Relaxed structures from a DFT study of these cases:
- Cu on Ga's site with added H near the interface of amorphous Al2O3 on amorphous InGaZnO4
- Cu on Ga's site near the interface of amorphous Al2O3 on amorphous InGaZnO4

They can include metastable forms and reference structures, such as a clean host or a free molecule. Learned potentials proposed many of the starting structures, and made any amorphous part.

A periodic cell (Al52CuGa19HIn20O158Zn20, net moment 1 μB), relaxed in r2SCAN:
271
Lattice="11 0 0 0 11 0 0 0 25.6374" pbc="T T T"
O 7.575 9.479 0.213
O 0.281 9.914 0.232
Ga 8.302 3.749 0.301
In 2.574 3.947 0.486
Zn 6.944 0.248 0.682
Zn 3.55 0.541 0.677
O 5.718 7.184 0.659
In 9.412 9.088 1.038
Ga 5.694 5.297 1.071
O 8.975 5.323 1.087
In 3.588 7.517 1.069
O 1.396 7.718 1.124
O 5.841 3.225 1.171
In 10.953 6.143 1.16
O 3.839 5.388 1.303
O 3.081 2.202 1.643
O 9.08 2.659 1.6
Zn 10.984 2.889 1.624
O 3.345 9.817 1.6
O 0.405 0.968 1.73
Zn 1.467 9.641 1.833
O 0.931 4.463 2.168
O 5.826 0.291 2.354
O 9.631 7.543 2.521
O 8.789 10.601 2.451
Ga 5.8 2.123 2.577
O 6.399 5.548 2.862
Zn 8.447 5.811 2.943
Ga 10.363 0.304 3.076
O 4.31 7.695 3.077
Ga 2.84 2.025 3.438
Zn 8.857 2.88 3.5
O 0.391 9.728 3.479
In 4.262 9.879 3.5
O 1.038 6.715 3.673
O 7.164 2.103 3.826
O 4.594 2.689 3.896
Zn 4.999 4.699 3.977
Ga 1.322 4.878 3.956
Ga 10.722 7.98 3.956
In 7.372 10.92 4.117
O 2.896 0.368 4.178
O 9.378 4.553 4.242
Zn 2.865 7.114 4.224
In 6.04 7.322 4.294
O 1.635 3.017 4.367
O 10.107 1.47 4.475
O 3.206 5.193 4.543
O 6.025 9.383 4.452
O 7.934 6.892 5.007
Zn 1.574 10.177 5.034
O 2.929 8.821 5.087
Ga 5.722 2.438 5.504
O 6.186 4.243 5.544
O 8.748 10.075 5.486
Zn 0.103 2.977 5.647
O 10.654 8.142 5.75
O 6.542 0.877 5.91
O 0.85 4.937 5.883
In 8.332 4.992 5.966
O 5.045 6.831 6.118
In 2.774 4.059 6.342
In 9.762 0.561 6.482
O 4.139 2.392 6.596
In 8.677 8.244 6.6
Zn 0.325 6.577 6.741
O 0.812 10.762 6.725
In 3.826 8.293 6.91
Zn 2.716 0.942 7.037
O 9.7 2.657 7
O 1.485 2.546 7.151
O 4.081 10.412 7.224
Zn 5.724 5.433 7.341
O 9.45 6.309 7.371
O 1.732 7.719 7.632
In 6.366 10.811 7.635
O 7.46 4.49 7.805
O 7.035 8.791 7.794
Ga 0.806 9.326 7.922
O 3.974 4.571 8.018
O 8.432 0.437 8.135
In 8.094 2.586 8.521
Ga 4.4 2.677 8.546
O 6.092 1.937 8.603
O 10.1 9.071 8.618
In 0.277 3.037 8.801
Zn 8.631 5.52 9.022
O 4.159 8.357 8.999
O 3.287 1.181 9.061
Ga 3.857 10.262 9.132
O 5.833 6.101 9.313
O 1.941 9.799 9.373
O 10.957 1.111 9.53
O 9.49 3.812 9.638
In 6.257 8.138 9.65
Zn 2.274 7.73 9.703
O 5.654 10.486 9.662
Ga 4.273 5.289 9.808
O 1.743 3.867 10.014
In 9.349 10.938 9.993
Zn 1.662 0.563 10.143
Ga 9.979 7.928 10.139
O 8.347 7.04 10.199
O 4.505 3.468 10.316
O 0.486 6.969 10.384
Zn 6.128 1.252 10.513
O 8.077 1.536 10.57
O 3.133 6.348 10.748
Ga 2.949 3.033 11.269
O 9.757 9.388 11.308
In 1.222 5.329 11.534
O 2.216 1.428 11.728
In 9.229 2.848 11.733
O 6.076 8.745 11.684
O 3.391 9.392 11.876
Zn 7.689 6.287 11.961
Cu 4.451 7.709 12.007
O 5.248 1.247 12.201
O 10.974 3.756 12.262
O 8.127 4.506 12.373
Zn 5.052 10.345 12.404
O 2.965 4.312 12.564
O 10.146 1.091 12.741
O 5.786 6.484 12.71
Ga 0.96 1.274 13.056
Ga 9.756 8.942 13.114
O 8.337 7.729 13.24
Zn 4.571 5.01 13.288
Ga 2.236 9.159 13.287
H 2.668 6.453 13.35
O 0.529 8.284 13.431
O 3.16 7.277 13.481
Ga 6.554 8.169 13.619
Ga 5.958 2.037 13.665
O 0.763 5.639 13.658
O 7.816 2.179 13.764
O 1.519 10.764 13.934
O 5.911 3.833 13.988
O 6.195 9.995 14.046
Al 0.118 4.04 14.06
Al 7.78 4.069 14.05
O 1.037 2.549 14.317
O 9.514 9.946 14.612
Al 0.645 7.008 14.691
In 9.318 1.056 14.778
O 9.477 3.852 14.816
O 3.114 9.187 15.041
O 7.473 5.563 15.062
O 5.327 1.401 15.324
O 4.106 5.685 15.339
O 5.695 7.574 15.316
Al 3.666 7.497 15.41
O 10.198 7.224 15.626
Al 6.179 10.846 15.594
Al 1.973 10.407 15.664
Al 5.815 5.683 15.823
O 1.98 6.789 15.786
O 3.086 3.38 15.855
Al 1.428 2.516 16.072
O 0.687 4.271 16.083
Al 2.479 5.036 16.085
Al 8.634 6.486 16.072
Al 9.822 8.972 16.075
O 7.802 0.288 16.184
O 2.25 0.983 16.303
O 10.545 1.875 16.434
Al 4.615 2.72 16.386
O 8.192 8.237 16.395
O 0.484 9.63 16.371
Al 9.835 3.578 16.646
O 5.748 4.076 16.755
O 5.526 9.749 16.806
Al 6.508 8.206 16.929
O 8.082 2.797 17.207
O 8.945 5.134 17.206
O 3.949 7.663 17.327
O 6.666 6.356 17.384
Al 7.283 4.315 17.607
Al 7.889 1.134 17.736
O 2.732 10.141 17.671
O 4.314 1.898 17.909
O 2.53 5.2 17.864
Al 4.202 9.309 17.871
Al 2.642 1.046 18.133
O 1.544 2.567 18.058
Al 0.984 9.569 18.084
Al 2.72 6.864 18.351
O 10.326 3.5 18.487
Al 10.889 1.779 18.633
Al 1.158 4.295 18.633
O 1.37 7.943 18.591
O 10.182 9.085 18.555
O 6.501 0.523 18.655
O 9.323 0.798 18.722
O 6.728 8.485 18.719
O 0.876 0.194 18.826
O 0.122 5.739 18.899
Al 7.203 6.773 19.145
Al 9.457 5.031 19.205
O 7.471 4.712 19.33
O 8.94 6.821 19.341
Al 10.687 7.429 19.283
Al 5.127 1.5 19.462
O 4.551 9.342 19.647
Al 9.475 10.299 19.646
Al 6.386 9.962 19.79
O 3.341 0.879 19.88
O 3.461 6.732 19.956
O 1.88 4.233 20.343
O 0.444 1.908 20.443
O 5.954 6.375 20.352
O 5.983 2.79 20.455
O 7.995 10.166 20.513
Al 0.974 0.194 20.713
Al 4.85 7.753 20.745
Al 6.161 4.61 20.778
O 5.568 0.342 20.883
O 9.773 4.694 20.94
O 2.068 9.755 20.854
O 0.1 7.473 21.013
Al 3.759 10.47 20.951
Al 2.952 5.462 21.061
O 10.442 10.368 21.078
Al 1.298 2.99 21.472
O 6.205 8.765 21.469
O 4.382 4.566 21.639
Al 6.596 1.649 21.814
Al 0.058 5.772 21.807
Al 1.666 8.165 21.77
O 3.616 8.238 22.009
Al 7.593 9.606 22.139
O 8.264 2.33 22.245
O 1.827 6.272 22.156
O 7.19 4.843 22.299
Al 8.871 4.179 22.383
O 0.998 0.468 22.533
O 2.695 2.447 22.495
O 0.443 3.968 22.635
O 3.869 10.926 22.765
Al 4.146 3.359 22.912
Al 10.609 10.236 22.866
O 6.993 0.096 23.013
O 9.065 9.071 22.992
O 5.612 2.385 23.128
O 9.793 5.926 23.093
Al 2.47 0.849 23.306
O 0.771 8.856 23.273
O 5.031 6.435 23.614
Al 4.152 7.906 23.633
Al 6.585 5.752 23.704
Al 5.353 10.826 23.745
Al 9.287 7.453 23.758
Al 8.697 1.71 23.867
O 9.998 0.526 24.186
O 9.312 3.532 24.2
O 7.588 7.157 24.189
Al 0.097 3.939 24.325
O 5.364 9.12 24.253
O 4.06 3.47 24.681
O 2.836 8.052 24.765
O 2.149 0.534 24.968
Al 5.714 2.64 25.02
Al 1.051 8.394 25.007
O 6.698 4.601 25.094
O 5.198 0.806 25.235
O 7.502 1.948 25.181
O 0.996 5.152 25.209
O 10.272 7.661 25.225
Al 6.565 8.215 25.196
O 0.587 2.579 25.337
Al 0.442 0.745 25.495

A periodic cell (Al52CuGa19HIn20O158Zn20, charge -1), relaxed in r2SCAN:
271
Lattice="11 0 0 0 11 0 0 0 25.6374" pbc="T T T"
O 7.577 9.47 0.212
O 0.289 9.908 0.23
Ga 8.297 3.738 0.296
In 2.563 3.935 0.476
Zn 6.942 0.241 0.671
Zn 3.562 0.528 0.681
O 5.712 7.175 0.658
In 9.414 9.08 1.044
Ga 5.687 5.285 1.064
O 8.959 5.317 1.076
In 3.575 7.498 1.074
O 1.387 7.706 1.125
O 5.839 3.214 1.163
In 10.939 6.135 1.163
O 3.833 5.371 1.291
O 3.07 2.194 1.627
O 9.076 2.652 1.597
Zn 10.978 2.882 1.631
O 3.342 9.796 1.581
O 0.399 0.961 1.73
Zn 1.467 9.624 1.842
O 0.913 4.464 2.165
O 5.81 0.272 2.325
O 9.628 7.525 2.525
O 8.79 10.585 2.45
Ga 5.794 2.098 2.561
O 6.383 5.53 2.852
Zn 8.433 5.794 2.937
Ga 10.366 0.283 3.077
O 4.274 7.675 3.077
Ga 2.822 2.005 3.421
Zn 8.842 2.853 3.5
O 0.387 9.706 3.486
In 4.255 9.857 3.487
O 1.044 6.712 3.696
O 7.155 2.061 3.812
O 4.578 2.654 3.868
Zn 4.968 4.667 3.959
Ga 1.312 4.865 3.955
Ga 10.71 7.959 3.973
O 2.865 0.331 4.121
In 7.373 10.896 4.127
O 9.341 4.535 4.232
O 1.602 2.989 4.334
Zn 2.872 7.096 4.294
In 6.023 7.298 4.266
O 6.027 9.357 4.411
O 10.087 1.438 4.475
O 3.179 5.157 4.532
O 7.907 6.878 5.007
Zn 1.583 10.152 5.042
O 2.956 8.82 5.126
Ga 5.68 2.384 5.494
O 6.146 4.195 5.506
O 8.748 10.034 5.484
Zn 0.084 2.934 5.628
O 10.624 8.104 5.767
O 6.509 0.825 5.905
O 0.817 4.896 5.875
In 8.274 4.969 5.948
O 4.998 6.813 6.064
In 2.747 4.014 6.347
In 9.766 0.51 6.491
O 4.083 2.286 6.537
In 8.636 8.221 6.633
Zn 0.277 6.529 6.738
O 0.814 10.71 6.738
O 9.678 2.604 6.984
In 3.864 8.275 6.955
Zn 2.685 0.902 7.081
O 1.436 2.493 7.133
Zn 5.619 5.373 7.295
O 4.085 10.384 7.312
O 9.391 6.273 7.368
O 1.74 7.66 7.615
In 6.303 10.795 7.677
O 7.409 4.398 7.755
O 6.994 8.791 7.853
Ga 0.818 9.263 7.939
O 3.972 4.482 7.956
O 8.39 0.385 8.113
In 8.061 2.528 8.48
Ga 4.373 2.7 8.486
O 6.046 1.869 8.551
O 10.097 9.014 8.604
In 0.205 3.046 8.763
Zn 8.475 5.504 8.993
O 3.261 1.193 9.103
O 5.907 6.128 9.118
O 4.133 8.331 9.07
Ga 3.812 10.232 9.228
O 1.912 9.795 9.38
O 10.821 1.123 9.515
O 9.405 3.793 9.606
Zn 2.338 7.469 9.593
In 6.225 8.11 9.745
O 5.606 10.457 9.816
Zn 1.533 0.582 10.034
O 1.721 3.761 9.952
In 9.263 10.869 9.967
Ga 10.018 7.86 10.127
O 8.366 7.014 10.208
O 4.599 3.354 10.304
Ga 4.747 5.268 10.261
O 0.526 6.898 10.359
Zn 6.03 1.379 10.508
O 8.012 1.495 10.559
O 3.172 6.155 10.684
Ga 2.949 2.926 11.12
O 9.745 9.344 11.28
In 1.358 5.279 11.534
O 2.153 1.347 11.687
In 9.213 2.808 11.658
O 5.744 5.711 11.82
Zn 7.682 6.22 11.937
O 6.027 8.538 11.869
O 3.315 10.02 11.937
H 2.995 10.96 11.944
O 0.01 3.65 12.136
O 5.261 1.236 12.245
Zn 5.272 10.294 12.274
O 8.267 4.488 12.442
Cu 4.535 7.018 12.399
O 2.905 4.071 12.529
O 10.127 1.111 12.779
Ga 0.939 1.333 13.082
Ga 9.792 8.906 13.082
O 8.34 7.684 13.238
Ga 2.326 9.208 13.347
Zn 4.412 4.811 13.364
O 0.563 8.316 13.376
O 3.188 7.564 13.482
O 0.695 5.578 13.605
Ga 5.968 2.019 13.705
Ga 6.672 8.362 13.701
O 7.819 2.178 13.847
Al 0.013 4.006 13.873
O 5.916 3.824 14.011
O 1.485 10.81 13.969
Al 7.792 4.048 14.076
O 6.327 10.146 14.066
O 0.996 2.63 14.358
Al 0.716 6.992 14.563
O 9.495 9.916 14.571
In 9.326 1.03 14.806
O 9.513 3.908 14.849
O 7.47 5.567 15.048
O 3.125 9.308 15.179
O 4.128 5.735 15.289
Al 3.636 7.562 15.301
O 5.772 7.618 15.251
O 5.336 1.432 15.386
O 10.254 7.223 15.523
O 1.982 6.793 15.735
Al 1.927 10.474 15.694
Al 6.215 10.905 15.653
O 3.084 3.422 15.849
Al 5.821 5.722 15.821
Al 8.711 6.464 15.987
Al 9.858 8.947 16.013
Al 1.404 2.559 16.117
Al 2.506 5.086 16.1
O 7.849 0.284 16.242
O 2.244 1.033 16.337
O 10.534 1.889 16.433
Al 4.606 2.756 16.414
O 0.718 4.284 16.401
O 8.248 8.196 16.387
O 0.452 9.682 16.409
Al 9.85 3.594 16.675
O 5.735 4.115 16.76
O 5.566 9.755 16.808
Al 6.556 8.216 16.933
O 8.067 2.822 17.205
O 8.936 5.162 17.195
O 3.963 7.692 17.286
O 6.623 6.386 17.394
Al 7.28 4.348 17.599
O 2.724 10.191 17.742
Al 7.909 1.169 17.77
Al 4.196 9.337 17.827
O 4.301 1.941 17.939
O 2.612 5.248 17.874
O 1.536 2.559 18.126
Al 0.976 9.59 18.123
Al 2.636 1.069 18.174
Al 2.762 6.91 18.345
O 10.278 3.497 18.525
Al 1.135 4.347 18.476
O 1.384 7.954 18.581
O 10.199 9.094 18.62
O 6.498 0.552 18.654
Al 10.89 1.81 18.72
O 6.778 8.512 18.719
O 9.323 0.831 18.773
O 0.851 0.208 18.88
O 0.102 5.762 18.854
Al 7.211 6.791 19.146
Al 9.459 5.043 19.219
O 7.466 4.73 19.326
Al 10.691 7.437 19.289
O 8.94 6.826 19.377
Al 5.125 1.518 19.476
O 4.569 9.357 19.627
Al 9.484 10.318 19.674
Al 6.395 9.981 19.78
O 3.347 0.898 19.911
O 3.474 6.775 19.961
O 1.85 4.284 20.299
O 5.961 6.396 20.356
O 0.429 1.913 20.509
O 5.992 2.804 20.458
O 7.994 10.194 20.525
Al 4.859 7.776 20.744
Al 0.968 0.198 20.757
Al 6.162 4.627 20.768
O 5.578 0.353 20.887
O 2.067 9.758 20.86
O 9.784 4.7 20.951
Al 2.949 5.477 21.024
O 0.121 7.462 21.014
Al 3.762 10.468 20.951
O 10.432 10.378 21.119
Al 1.318 3.043 21.441
O 6.21 8.779 21.475
O 4.377 4.574 21.614
Al 6.599 1.659 21.812
Al 0.081 5.77 21.816
Al 1.676 8.165 21.774
O 3.631 8.27 22.013
Al 7.598 9.618 22.142
O 8.266 2.334 22.243
O 1.857 6.285 22.161
O 7.191 4.851 22.294
Al 8.871 4.186 22.381
O 2.695 2.458 22.477
O 1.009 0.438 22.573
O 0.476 3.996 22.639
O 3.875 10.94 22.765
Al 4.144 3.373 22.896
Al 10.611 10.227 22.895
O 6.999 0.104 23.023
O 9.059 9.069 23.006
O 5.614 2.404 23.121
O 9.802 5.929 23.099
Al 2.48 0.867 23.311
O 0.765 8.834 23.281
O 5.029 6.433 23.608
Al 4.15 7.904 23.634
Al 6.581 5.75 23.7
Al 5.355 10.822 23.742
Al 9.284 7.45 23.762
Al 8.698 1.706 23.861
O 9.993 0.523 24.2
O 9.317 3.531 24.19
O 7.585 7.149 24.194
Al 0.099 3.943 24.321
O 5.364 9.117 24.257
O 4.053 3.471 24.668
O 2.835 8.039 24.766
O 2.161 0.549 24.974
Al 5.71 2.643 25.009
Al 1.05 8.381 25.013
O 6.689 4.592 25.084
O 5.2 0.809 25.223
O 7.502 1.951 25.173
O 0.991 5.156 25.211
O 10.263 7.658 25.234
Al 6.562 8.208 25.199
O 0.585 2.582 25.336
Al 0.45 0.744 25.497

A periodic cell (Al52CuGa19HIn20O158Zn20, charge -1), relaxed in r2SCAN:
271
Lattice="11 0 0 0 11 0 0 0 25.6374" pbc="T T T"
O 7.581 9.481 0.201
O 0.29 9.913 0.22
Ga 8.297 3.752 0.305
In 2.562 3.942 0.482
O 5.707 7.179 0.646
Zn 6.964 0.254 0.691
Zn 3.563 0.536 0.684
In 9.415 9.086 1.044
Ga 5.685 5.29 1.072
O 8.957 5.331 1.084
In 3.572 7.506 1.075
O 1.385 7.714 1.124
O 5.838 3.221 1.164
In 10.942 6.14 1.179
O 3.831 5.381 1.286
O 3.075 2.203 1.63
O 9.077 2.663 1.598
Zn 10.98 2.885 1.636
O 3.339 9.797 1.57
O 0.394 0.962 1.725
Zn 1.462 9.636 1.844
O 0.922 4.464 2.168
O 5.802 0.282 2.325
O 8.775 10.606 2.43
O 9.627 7.539 2.526
Ga 5.784 2.111 2.568
O 6.376 5.538 2.855
Zn 8.427 5.81 2.953
Ga 10.352 0.293 3.074
O 4.273 7.681 3.079
Ga 2.821 2.019 3.428
Zn 8.84 2.868 3.506
O 0.377 9.718 3.485
In 4.247 9.863 3.479
O 1.028 6.708 3.69
O 7.151 2.071 3.808
O 4.575 2.665 3.883
Zn 4.969 4.682 3.979
Ga 1.307 4.863 3.97
Ga 10.707 7.971 3.977
O 2.863 0.338 4.104
In 7.357 10.91 4.123
O 9.338 4.548 4.243
O 1.595 2.99 4.343
Zn 2.854 7.102 4.278
In 6.012 7.309 4.287
O 6.008 9.374 4.43
O 10.079 1.454 4.469
O 3.176 5.168 4.544
O 7.905 6.881 4.997
Zn 1.578 10.191 5.043
O 2.931 8.83 5.109
Ga 5.68 2.404 5.513
O 6.152 4.21 5.518
O 8.74 10.035 5.458
Zn 0.096 2.938 5.658
O 10.615 8.103 5.771
O 6.544 0.863 5.928
O 0.821 4.898 5.889
In 8.262 4.974 5.96
O 5.005 6.819 6.092
In 2.761 4.03 6.375
In 9.737 0.522 6.468
O 4.107 2.309 6.579
In 8.627 8.224 6.612
O 0.783 10.728 6.728
Zn 0.26 6.524 6.751
In 3.837 8.294 6.931
O 9.694 2.605 7.012
Zn 2.704 0.92 7.137
O 1.459 2.499 7.156
Zn 5.615 5.392 7.349
O 4.083 10.401 7.319
O 9.374 6.285 7.389
O 1.704 7.675 7.61
In 6.301 10.804 7.673
O 7.401 4.407 7.779
O 6.999 8.795 7.827
Ga 0.783 9.285 7.915
O 3.971 4.497 7.995
O 8.401 0.399 8.123
In 8.057 2.535 8.5
O 6.048 1.867 8.629
Ga 4.386 2.718 8.553
O 10.072 9.037 8.622
In 0.228 2.999 8.796
Zn 8.479 5.504 9.021
O 4.132 8.324 9.023
O 3.289 1.184 9.144
O 5.915 6.116 9.199
Ga 3.819 10.219 9.253
O 1.9 9.771 9.36
O 10.924 1.101 9.609
O 9.417 3.785 9.626
Zn 2.275 7.575 9.589
In 6.236 8.14 9.711
O 5.645 10.401 9.79
O 1.715 3.823 9.97
In 9.322 10.884 9.959
Ga 9.964 7.882 10.135
Zn 1.628 0.497 10.204
O 8.315 7.035 10.236
Ga 4.721 5.319 10.345
O 4.57 3.427 10.36
O 0.477 6.926 10.36
Zn 6.083 1.258 10.547
O 8.048 1.473 10.586
O 3.142 6.292 10.731
Ga 2.933 3 11.181
O 9.754 9.355 11.307
In 1.265 5.306 11.484
O 2.192 1.433 11.747
In 9.207 2.826 11.677
Cu 4.375 7.615 11.683
O 3.342 9.582 11.807
O 5.588 5.859 11.961
Zn 7.567 6.242 11.967
O 6.04 8.618 11.959
O 10.964 3.745 12.167
O 5.266 1.245 12.265
O 8.194 4.5 12.422
Zn 5.028 10.334 12.416
O 2.901 4.234 12.536
O 10.158 1.149 12.803
Ga 0.977 1.337 13.098
Ga 9.8 8.907 13.1
Ga 2.278 9.221 13.247
Zn 4.517 4.86 13.293
H 2.76 6.545 13.284
O 8.343 7.698 13.263
O 0.575 8.291 13.417
O 3.226 7.369 13.472
Ga 5.991 2.019 13.719
O 0.755 5.618 13.664
Ga 6.707 8.44 13.729
O 7.839 2.19 13.858
Al 0.049 4.042 13.906
O 1.489 10.798 13.957
O 5.93 3.824 14.059
Al 7.809 4.059 14.079
O 6.308 10.203 14.097
O 1.024 2.652 14.356
O 9.506 9.917 14.59
Al 0.68 7.009 14.664
In 9.348 1.034 14.804
O 9.528 3.93 14.849
O 7.481 5.577 15.048
O 3.137 9.244 15.033
O 5.742 7.622 15.214
O 4.142 5.716 15.295
Al 3.686 7.537 15.341
O 5.357 1.447 15.407
O 10.236 7.235 15.612
Al 1.977 10.44 15.66
Al 6.232 10.929 15.691
Al 5.835 5.685 15.809
O 2.011 6.802 15.764
O 3.095 3.412 15.864
Al 8.673 6.484 16.032
Al 1.421 2.55 16.112
Al 2.519 5.072 16.105
Al 9.842 8.975 16.066
O 7.876 0.279 16.258
O 2.255 1.014 16.31
O 10.551 1.894 16.433
Al 4.619 2.759 16.422
O 0.731 4.289 16.39
O 8.21 8.229 16.37
O 0.488 9.66 16.376
Al 9.865 3.6 16.672
O 5.747 4.111 16.786
O 5.553 9.758 16.805
Al 6.527 8.215 16.923
O 8.085 2.812 17.212
O 8.935 5.155 17.206
O 3.984 7.694 17.289
O 6.639 6.394 17.369
Al 7.292 4.326 17.614
O 2.745 10.165 17.675
Al 7.927 1.165 17.782
O 4.309 1.929 17.937
O 2.624 5.242 17.878
Al 4.218 9.333 17.859
O 1.552 2.552 18.108
Al 0.995 9.587 18.088
Al 2.647 1.057 18.152
Al 2.766 6.905 18.342
O 10.299 3.497 18.521
Al 1.145 4.341 18.479
O 1.393 7.959 18.573
O 10.194 9.095 18.558
O 6.508 0.544 18.652
Al 10.908 1.805 18.703
O 6.76 8.508 18.712
O 9.346 0.824 18.772
O 0.111 5.765 18.839
O 0.881 0.198 18.854
Al 7.211 6.79 19.139
Al 9.468 5.047 19.21
O 7.471 4.736 19.328
Al 10.7 7.438 19.269
O 8.945 6.836 19.352
Al 5.131 1.511 19.476
O 4.569 9.354 19.638
Al 9.495 10.304 19.66
Al 6.402 9.973 19.79
O 3.353 0.877 19.894
O 3.476 6.775 19.959
O 1.849 4.28 20.294
O 5.962 6.393 20.348
O 0.447 1.903 20.489
O 5.999 2.801 20.453
O 8.008 10.182 20.517
Al 0.986 0.19 20.74
Al 6.162 4.625 20.773
Al 4.864 7.768 20.755
O 5.585 0.351 20.883
O 9.786 4.708 20.941
O 2.078 9.751 20.852
Al 2.949 5.473 21.019
O 0.125 7.466 20.995
Al 3.769 10.464 20.961
O 10.454 10.359 21.095
Al 1.314 3.039 21.44
O 6.22 8.779 21.464
O 4.377 4.57 21.605
Al 6.604 1.66 21.818
Al 0.079 5.777 21.809
Al 1.679 8.166 21.77
O 3.636 8.273 22.014
Al 7.603 9.62 22.142
O 8.271 2.339 22.242
O 1.854 6.285 22.151
O 7.194 4.855 22.292
Al 8.877 4.197 22.381
O 2.696 2.461 22.47
O 1.018 0.438 22.555
O 0.468 3.995 22.634
O 3.88 10.946 22.765
Al 4.145 3.377 22.898
Al 10.619 10.23 22.883
O 6.995 0.104 23.015
O 9.067 9.074 22.997
O 5.616 2.41 23.118
O 9.799 5.94 23.085
Al 2.482 0.871 23.309
O 0.768 8.835 23.273
O 5.03 6.432 23.582
Al 4.152 7.902 23.637
Al 6.584 5.754 23.702
Al 9.286 7.457 23.763
Al 5.358 10.825 23.75
Al 8.71 1.724 23.866
O 10.002 0.533 24.184
O 9.319 3.545 24.189
O 7.584 7.158 24.188
Al 0.102 3.948 24.323
O 5.365 9.118 24.251
O 4.051 3.474 24.667
O 2.832 8.035 24.761
O 2.162 0.557 24.97
Al 5.712 2.648 25.012
Al 1.048 8.383 25.012
O 6.69 4.598 25.084
O 5.204 0.815 25.225
O 7.507 1.958 25.172
O 0.988 5.163 25.212
O 10.266 7.661 25.23
Al 6.566 8.217 25.201
O 0.584 2.585 25.334
Al 0.451 0.748 25.497
